Relaxed surfaces of NiSi (Pnma)

Miller indices refer to the conventional cell with roughly a = 5.2 Å, b = 3.3 Å, c = 5.6 Å. A slab's termination, or an adsorbate's site, needn't be the most stable one. Unless it was free, the lattice is the bulk crystal's, which may come from another functional.

A (011) slab (16 Ni and 16 Si atoms), relaxed in r2SCAN+rVV10:
32
Lattice="5.0934 0 0 0 6.4739 0 0 0 24.4963" pbc="T T F"
Si 3.411 0.599 7.117
Si 4.229 3.836 7.117
Ni 5.092 1.893 7.907
Ni 2.548 5.13 7.907
Ni 2.617 2.526 8.14
Ni 5.024 5.763 8.14
Si 1.618 0.596 8.85
Si 0.929 3.833 8.85
Si 4.151 2.334 9.887
Si 3.49 5.571 9.887
Ni 0.047 0.409 10.674
Ni 2.5 3.645 10.674
Ni 2.579 0.984 10.973
Ni 5.061 4.221 10.973
Si 0.921 2.293 11.765
Si 1.626 5.53 11.765
Si 4.172 0.716 12.731
Si 3.468 3.953 12.731
Ni 2.515 2.024 13.523
Ni 0.032 5.261 13.523
Ni 5.046 2.6 13.822
Ni 2.594 5.837 13.822
Si 0.943 0.675 14.609
Si 1.604 3.912 14.609
Si 3.476 2.413 15.647
Si 4.164 5.65 15.647
Ni 2.477 0.483 16.356
Ni 0.07 3.719 16.356
Ni 0.001 1.116 16.589
Ni 2.545 4.352 16.589
Si 1.682 2.41 17.379
Si 0.864 5.647 17.379

A (011) slab with Si4 beyond the crystal's formula (32 Ni and 36 Si atoms), relaxed in r2SCAN+rVV10:
68
Lattice="8.2374 0 0 1.9386 8.006 0 0 0 26.3928" pbc="T T F"
Si 3.999 7.708 7.064
Si 3.814 1.285 7.221
Si 7.707 7.05 7.928
Si 7.753 1.803 8.013
Si 2.584 3.156 8.009
Si 4.634 5.696 8.045
Ni 5.672 1.231 8.672
Ni 1.571 1.192 8.765
Ni 6.683 5.23 8.818
Ni 2.532 5.211 8.888
Ni 8.786 3.55 9.049
Ni 9.654 7.683 9.045
Ni 4.596 3.682 9.094
Ni 5.596 7.624 9.082
Si 6.653 3.153 9.801
Si 8.741 5.702 9.798
Si 3.454 7.13 9.835
Si 3.687 1.744 9.862
Si 6.539 0.712 10.759
Si 1.274 2.187 10.815
Si 6.376 6.196 10.808
Si 3.427 4.714 10.861
Ni 0.352 0.232 11.622
Ni 4.415 0.303 11.585
Ni 5.478 4.221 11.607
Ni 1.297 4.311 11.6
Ni 7.472 2.584 11.922
Ni 4.337 6.607 11.929
Ni 8.401 6.655 11.926
Ni 3.309 2.65 11.963
Si 2.366 0.706 12.731
Si 5.372 2.128 12.712
Si 7.485 4.705 12.705
Si 2.224 6.163 12.731
Si 8.205 1.158 13.688
Si 2.081 3.735 13.681
Si 5.087 5.157 13.662
Si 7.167 7.707 13.662
Ni 4.144 3.214 14.43
Ni 8.218 3.279 14.471
Ni 9.227 7.215 14.467
Ni 5.054 7.262 14.464
Ni 1.975 1.643 14.786
Ni 6.156 1.553 14.793
Ni 3.038 5.56 14.808
Ni 7.101 5.632 14.771
Si 4.026 1.15 15.531
Si 6.179 3.676 15.578
Si 9.151 5.151 15.633
Si 3.015 7.674 15.585
Si 3.766 4.12 16.53
Si 6.949 0.161 16.595
Si 0.8 2.711 16.592
Si 5.937 6.74 16.558
Ni 2.857 2.181 17.299
Ni 6.904 2.314 17.343
Ni 3.795 6.246 17.311
Ni 7.974 6.187 17.348
Ni 4.921 0.652 17.505
Ni 0.77 0.633 17.575
Ni 5.882 4.671 17.628
Ni 1.78 4.633 17.721
Si 2.819 0.168 18.348
Si 4.869 2.707 18.383
Si 7.937 4.06 18.38
Si 1.684 6.819 18.465
Si 3.638 4.578 19.172
Si 5.392 6.162 19.329

A (011) slab with Si2 beyond the crystal's formula (32 Ni and 34 Si atoms), relaxed in r2SCAN+rVV10:
66
Lattice="8.2374 0 0 1.9386 8.006 0 0 0 26.3928" pbc="T T F"
Si 3.816 1.379 7.427
Si 7.731 6.999 7.933
Si 2.5 3.197 8.013
Si 7.793 1.702 8.06
Si 4.581 5.703 8.083
Ni 5.688 1.195 8.722
Ni 1.609 1.197 8.821
Ni 6.639 5.219 8.837
Ni 2.502 5.25 8.837
Ni 8.758 3.558 9.049
Ni 5.599 7.581 8.994
Ni 4.563 3.609 9.074
Ni 9.631 7.657 9.097
Si 6.644 3.121 9.759
Si 8.714 5.69 9.827
Si 3.462 7.143 9.806
Si 3.668 1.67 9.915
Si 6.524 0.707 10.809
Si 1.259 2.181 10.816
Si 3.413 4.714 10.812
Si 6.349 6.222 10.806
Ni 0.347 0.23 11.645
Ni 5.47 4.221 11.565
Ni 1.277 4.296 11.583
Ni 4.412 0.293 11.657
Ni 7.466 2.583 11.915
Ni 3.312 2.657 11.949
Ni 4.317 6.599 11.931
Ni 8.383 6.65 11.945
Si 2.362 0.714 12.747
Si 5.374 2.151 12.729
Si 7.474 4.692 12.692
Si 2.207 6.14 12.686
Si 5.09 5.149 13.645
Si 8.216 1.172 13.701
Si 2.078 3.713 13.664
Si 7.184 7.73 13.707
Ni 4.141 3.207 14.443
Ni 9.246 7.22 14.448
Ni 8.224 3.28 14.477
Ni 5.074 7.27 14.462
Ni 3.041 5.571 14.735
Ni 7.105 5.634 14.747
Ni 1.983 1.643 14.827
Ni 6.175 1.567 14.81
Si 4.04 1.149 15.581
Si 6.194 3.683 15.577
Si 9.166 5.156 15.583
Si 3.042 7.648 15.587
Si 3.785 4.193 16.478
Si 6.976 0.173 16.566
Si 0.808 2.742 16.634
Si 5.93 6.726 16.587
Ni 2.89 2.254 17.319
Ni 6.932 2.305 17.344
Ni 7.998 6.212 17.296
Ni 3.792 6.289 17.399
Ni 0.814 0.645 17.556
Ni 4.951 0.613 17.556
Ni 5.843 4.666 17.572
Ni 1.765 4.668 17.671
Si 2.872 0.161 18.31
Si 7.897 4.162 18.333
Si 4.952 2.666 18.38
Si 9.897 6.87 18.46
Si 3.636 4.484 18.966

A (011) slab with Si6 beyond the crystal's formula (32 Ni and 38 Si atoms), relaxed in r2SCAN+rVV10:
70
Lattice="8.2374 0 0 1.9386 8.006 0 0 0 26.3928" pbc="T T F"
Si 2.57 0.089 7.03
Si 4.262 1.939 6.956
Si 6.241 3.309 7.125
Si 7.82 1.805 8.033
Si 2.549 3.189 7.987
Si 4.586 5.863 7.955
Si 7.69 7.122 7.96
Ni 6.663 5.204 8.644
Ni 5.667 1.292 8.722
Ni 1.579 1.217 8.795
Ni 2.559 5.266 8.826
Ni 4.637 3.678 9.024
Ni 8.82 3.593 9.11
Ni 5.617 7.644 9.121
Ni 9.626 7.718 9.057
Si 8.75 5.727 9.778
Si 3.45 7.151 9.824
Si 3.661 1.763 9.859
Si 6.695 3.183 9.857
Si 6.536 0.736 10.796
Si 3.412 4.716 10.818
Si 6.382 6.169 10.761
Si 1.287 2.213 10.851
Ni 0.371 0.248 11.598
Ni 4.416 0.286 11.593
Ni 5.464 4.227 11.583
Ni 1.29 4.33 11.617
Ni 4.334 6.604 11.911
Ni 8.4 6.655 11.906
Ni 7.476 2.589 11.96
Ni 3.314 2.663 11.961
Si 2.388 0.705 12.74
Si 5.363 2.123 12.712
Si 7.467 4.724 12.712
Si 2.225 6.18 12.724
Si 8.223 1.14 13.681
Si 2.09 3.741 13.68
Si 5.065 5.158 13.653
Si 7.166 7.69 13.669
Ni 4.139 3.201 14.432
Ni 8.214 3.274 14.433
Ni 9.228 7.215 14.487
Ni 5.057 7.266 14.481
Ni 6.162 1.533 14.776
Ni 1.988 1.637 14.81
Ni 3.037 5.577 14.799
Ni 7.081 5.615 14.795
Si 6.165 3.65 15.542
Si 4.04 1.148 15.575
Si 9.154 5.128 15.597
Si 3.009 7.701 15.632
Si 0.757 2.68 16.536
Si 3.792 4.1 16.534
Si 6.94 0.137 16.614
Si 5.941 6.719 16.569
Ni 6.87 2.271 17.283
Ni 3.774 6.225 17.271
Ni 8.003 6.152 17.336
Ni 2.816 2.185 17.368
Ni 4.893 0.598 17.567
Ni 5.874 4.646 17.597
Ni 0.789 0.659 17.749
Ni 1.785 4.572 17.67
Si 2.867 0 18.438
Si 4.904 2.675 18.406
Si 7.871 4.058 18.36
Si 1.701 6.748 18.433
Si 1.211 2.555 19.267
Si 3.191 3.925 19.437
Si 4.883 5.775 19.363

A (011) slab with Si8 beyond the crystal's formula (12 Ni and 20 Si atoms), relaxed in r2SCAN+rVV10:
32
Lattice="5.0934 0 0 0 6.4739 0 0 0 25.0907" pbc="T T F"
Si 4.996 1.142 6.937
Si 2.645 4.379 6.937
Si 1.609 2.453 7.772
Si 0.938 5.69 7.772
Si 3.335 0.927 8.643
Si 4.305 4.164 8.643
Ni 0.018 2.186 9.462
Ni 2.528 5.423 9.462
Ni 2.6 2.775 9.887
Ni 5.04 6.012 9.887
Si 1.624 0.83 10.636
Si 0.923 4.067 10.636
Si 4.188 2.398 11.576
Si 3.452 5.635 11.576
Ni 0.037 0.46 12.388
Ni 2.509 3.697 12.388
Ni 2.584 1.044 12.702
Ni 5.056 4.281 12.702
Si 0.905 2.343 13.515
Si 1.642 5.58 13.515
Si 4.171 0.674 14.455
Si 3.469 3.911 14.455
Ni 2.494 1.966 15.204
Ni 0.053 5.203 15.204
Ni 5.075 2.555 15.629
Ni 2.565 5.792 15.629
Si 0.788 0.578 16.447
Si 1.759 3.815 16.447
Si 3.485 2.288 17.319
Si 4.155 5.525 17.319
Si 2.449 0.363 18.154
Si 0.098 3.6 18.154

A (011) slab with Si4 beyond the crystal's formula (16 Ni and 20 Si atoms), relaxed in r2SCAN+rVV10:
36
Lattice="5.0934 0 0 0 6.4739 0 0 0 26.3928" pbc="T T F"
Si 1.039 4.87 6.904
Si 1.169 0.73 7.134
Si 3.399 0.852 7.988
Si 4.229 4.026 7.991
Ni 0.041 2.052 8.731
Ni 2.511 5.314 8.691
Ni 0 5.952 8.996
Ni 2.64 2.741 9.079
Si 0.926 3.98 9.828
Si 1.672 0.803 9.861
Si 4.185 2.386 10.81
Si 3.495 5.624 10.77
Ni 0.074 0.447 11.571
Ni 2.522 3.703 11.596
Ni 5.079 4.264 11.924
Ni 2.616 1.03 11.954
Si 0.94 2.329 12.726
Si 1.665 5.565 12.727
Si 4.212 0.681 13.666
Si 3.487 3.916 13.666
Ni 0.07 5.215 14.439
Ni 2.532 1.981 14.469
Ni 5.068 2.542 14.796
Ni 2.621 5.799 14.822
Si 0.949 0.622 15.622
Si 1.638 3.859 15.583
Si 4.219 5.442 16.532
Si 3.473 2.266 16.565
Ni 0.093 3.504 17.314
Ni 2.547 0.294 17.397
Ni 5.058 0.932 17.702
Ni 2.587 4.194 17.662
Si 1.682 2.22 18.402
Si 0.852 5.394 18.405
Si 3.716 5.516 19.259
Si 3.586 1.376 19.489

A (011) slab with Si12 beyond the crystal's formula (24 Ni and 36 Si atoms), relaxed in r2SCAN+rVV10:
60
Lattice="6.4739 0 0 0 10.1869 0 0 0 27.3624" pbc="T T F"
Si 3.869 1.798 8.223
Si 5.531 5.164 8.475
Si 3.423 4.046 8.787
Si 0.948 3.816 8.937
Si 4.303 9.07 8.965
Si 1.939 8.388 9.054
Si 2.351 0.807 9.781
Si 5.563 1.572 9.84
Si 2.196 6.056 9.796
Si 5.525 7.083 9.752
Ni 0.413 10.077 10.605
Ni 3.559 2.573 10.665
Ni 0.259 5.156 10.706
Ni 0.941 2.479 10.845
Ni 4.161 5.15 10.783
Ni 3.531 7.671 10.805
Ni 4.221 0.04 11.024
Ni 0.901 7.623 11.033
Si 5.469 3.455 11.684
Si 2.233 4.213 11.7
Si 5.479 8.564 11.833
Si 2.25 9.294 11.785
Si 0.645 0.909 12.672
Si 3.897 1.633 12.72
Si 0.663 6.043 12.752
Si 3.909 6.672 12.76
Ni 1.947 2.592 13.447
Ni 5.228 5.043 13.509
Ni 5.207 10.148 13.526
Ni 1.984 7.677 13.562
Ni 2.543 0.039 13.837
Ni 5.766 2.51 13.801
Ni 2.522 5.144 13.853
Ni 5.803 7.595 13.915
Si 3.841 3.515 14.603
Si 0.613 4.144 14.61
Si 3.853 8.553 14.643
Si 0.631 9.278 14.69
Si 2.271 1.623 15.53
Si 5.5 0.893 15.578
Si 5.517 5.974 15.662
Si 2.281 6.732 15.678
Ni 0.375 2.564 16.33
Ni 3.529 10.147 16.339
Ni 0.335 7.708 16.517
Ni 4.219 2.516 16.558
Ni 3.589 5.037 16.58
Ni 1.018 5.03 16.657
Ni 4.191 7.614 16.697
Ni 0.863 0.11 16.758
Si 2.187 8.615 17.523
Si 2.225 3.104 17.611
Si 5.554 4.131 17.566
Si 5.399 9.38 17.581
Si 5.811 1.799 18.308
Si 3.447 1.117 18.397
Si 0.328 6.371 18.426
Si 4.327 6.141 18.576
Si 2.219 5.023 18.888
Si 3.881 8.389 19.139

A (011) slab with Si10 beyond the crystal's formula (32 Ni and 42 Si atoms), relaxed in r2SCAN+rVV10:
74
Lattice="5.0934 0 0 0 12.9478 0 0 0 32.1251" pbc="T T F"
Si 0.08 11.616 9.289
Si 1.696 0.257 9.6
Si 1.299 2.504 9.908
Si 1.055 9.566 9.908
Si 1.504 7.094 9.997
Si 3.349 11.929 10.662
Si 4.231 2.329 10.833
Si 3.384 5.652 10.787
Si 4.189 8.699 10.959
Ni 0.082 0.309 11.476
Ni 2.52 3.609 11.486
Ni 0.021 6.76 11.74
Ni 2.518 10.037 11.667
Ni 2.592 0.964 11.78
Ni 5.011 4.2 11.917
Ni 5.071 10.676 11.888
Ni 2.566 7.453 12.095
Si 0.926 2.257 12.653
Si 1.654 5.429 12.679
Si 1.657 11.98 12.716
Si 0.88 8.772 12.803
Si 4.163 0.606 13.55
Si 3.476 3.868 13.609
Si 3.494 10.372 13.7
Si 4.174 7.163 13.785
Ni 2.51 1.93 14.38
Ni 0.041 5.2 14.431
Ni 2.493 8.458 14.532
Ni 0.057 11.669 14.458
Ni 5.052 2.499 14.728
Ni 2.573 5.756 14.784
Ni 2.6 12.254 14.808
Ni 5.054 9.031 14.899
Si 1.632 3.798 15.513
Si 0.912 0.595 15.573
Si 0.922 7.064 15.623
Si 1.64 10.347 15.654
Si 3.454 2.145 16.471
Si 4.171 5.427 16.502
Si 3.462 8.694 16.612
Si 4.182 11.897 16.552
Ni 0.039 3.461 17.226
Ni 2.493 0.237 17.317
Ni 2.52 6.735 17.341
Ni 0.042 9.993 17.397
Ni 2.6 4.033 17.593
Ni 5.036 0.822 17.667
Ni 5.053 7.291 17.694
Ni 2.583 10.562 17.745
Si 0.919 5.329 18.34
Si 1.599 2.12 18.426
Si 1.618 8.624 18.516
Si 0.93 11.885 18.575
Si 4.213 3.719 19.322
Si 3.437 0.511 19.409
Si 3.44 7.063 19.446
Si 4.167 10.234 19.472
Ni 2.527 5.039 20.03
Ni 0.022 1.816 20.237
Ni 0.082 8.291 20.208
Ni 2.501 11.527 20.345
Ni 5.073 5.731 20.386
Ni 2.575 2.454 20.458
Ni 2.574 8.882 20.639
Ni 5.011 12.183 20.649
Si 0.904 3.792 21.166
Si 1.71 6.839 21.338
Si 0.863 10.163 21.292
Si 1.744 0.562 21.463
Si 3.589 5.398 22.128
Si 4.039 2.926 22.217
Si 3.794 9.987 22.217
Si 3.397 12.235 22.525
Si 5.013 0.876 22.836

A (011) slab with Si10 beyond the crystal's formula (32 Ni and 42 Si atoms), relaxed in r2SCAN+rVV10:
74
Lattice="8.2374 0 0 1.9386 8.006 0 0 0 30.2285" pbc="T T F"
Si 7.002 7.732 8.245
Si 2.706 0.305 8.933
Si 7.762 3.619 8.884
Si 8.759 5.842 8.877
Si 2.85 6.734 8.907
Si 1.232 2.095 9.718
Si 6.422 0.707 9.945
Si 3.362 4.65 9.864
Si 6.388 6.058 9.898
Ni 5.418 4.177 10.649
Ni 0.244 0.159 10.697
Ni 4.29 0.212 10.692
Ni 1.193 4.219 10.658
Ni 3.22 2.634 10.927
Ni 4.273 6.595 10.926
Ni 7.417 2.519 10.964
Ni 8.346 6.596 11.063
Si 5.261 2.116 11.708
Si 2.286 0.722 11.757
Si 7.405 4.629 11.78
Si 2.193 6.065 11.753
Si 8.172 1.125 12.747
Si 2.047 3.641 12.704
Si 4.993 5.112 12.688
Si 7.122 7.682 12.741
Ni 4.092 3.169 13.538
Ni 8.165 3.235 13.537
Ni 5.004 7.233 13.49
Ni 9.192 7.165 13.504
Ni 6.117 1.535 13.83
Ni 7.048 5.586 13.846
Ni 1.947 1.592 13.875
Ni 2.971 5.522 13.853
Si 4.011 1.073 14.619
Si 6.11 3.65 14.645
Si 2.96 7.639 14.63
Si 9.104 5.086 14.655
Si 6.857 0.071 15.583
Si 0.718 2.648 15.61
Si 3.708 4.088 15.598
Si 5.802 6.641 15.574
Ni 2.782 2.128 16.353
Ni 6.849 2.186 16.399
Ni 7.857 6.141 16.383
Ni 3.697 6.205 16.375
Ni 4.802 0.486 16.692
Ni 0.637 0.552 16.69
Ni 1.664 4.494 16.739
Ni 5.713 4.562 16.724
Si 2.682 0.08 17.524
Si 4.794 2.596 17.482
Si 7.784 4.045 17.487
Si 1.675 6.615 17.54
Si 7.5 7.097 18.448
Si 7.705 1.605 18.52
Si 2.444 2.998 18.471
Si 4.474 5.662 18.475
Ni 6.559 5.131 19.165
Ni 1.51 1.087 19.301
Ni 5.55 1.202 19.265
Ni 2.394 5.132 19.303
Ni 8.676 3.509 19.537
Ni 4.485 3.562 19.531
Ni 5.475 7.508 19.57
Ni 9.488 7.55 19.579
Si 6.544 3.014 20.284
Si 8.517 5.669 20.33
Si 3.306 7.077 20.365
Si 3.497 1.626 20.51
Si 5.205 0.102 21.344
Si 2.024 3.416 21.296
Si 3.817 4.993 21.321
Si 6.146 5.885 21.351
Si 7.904 3.995 21.983
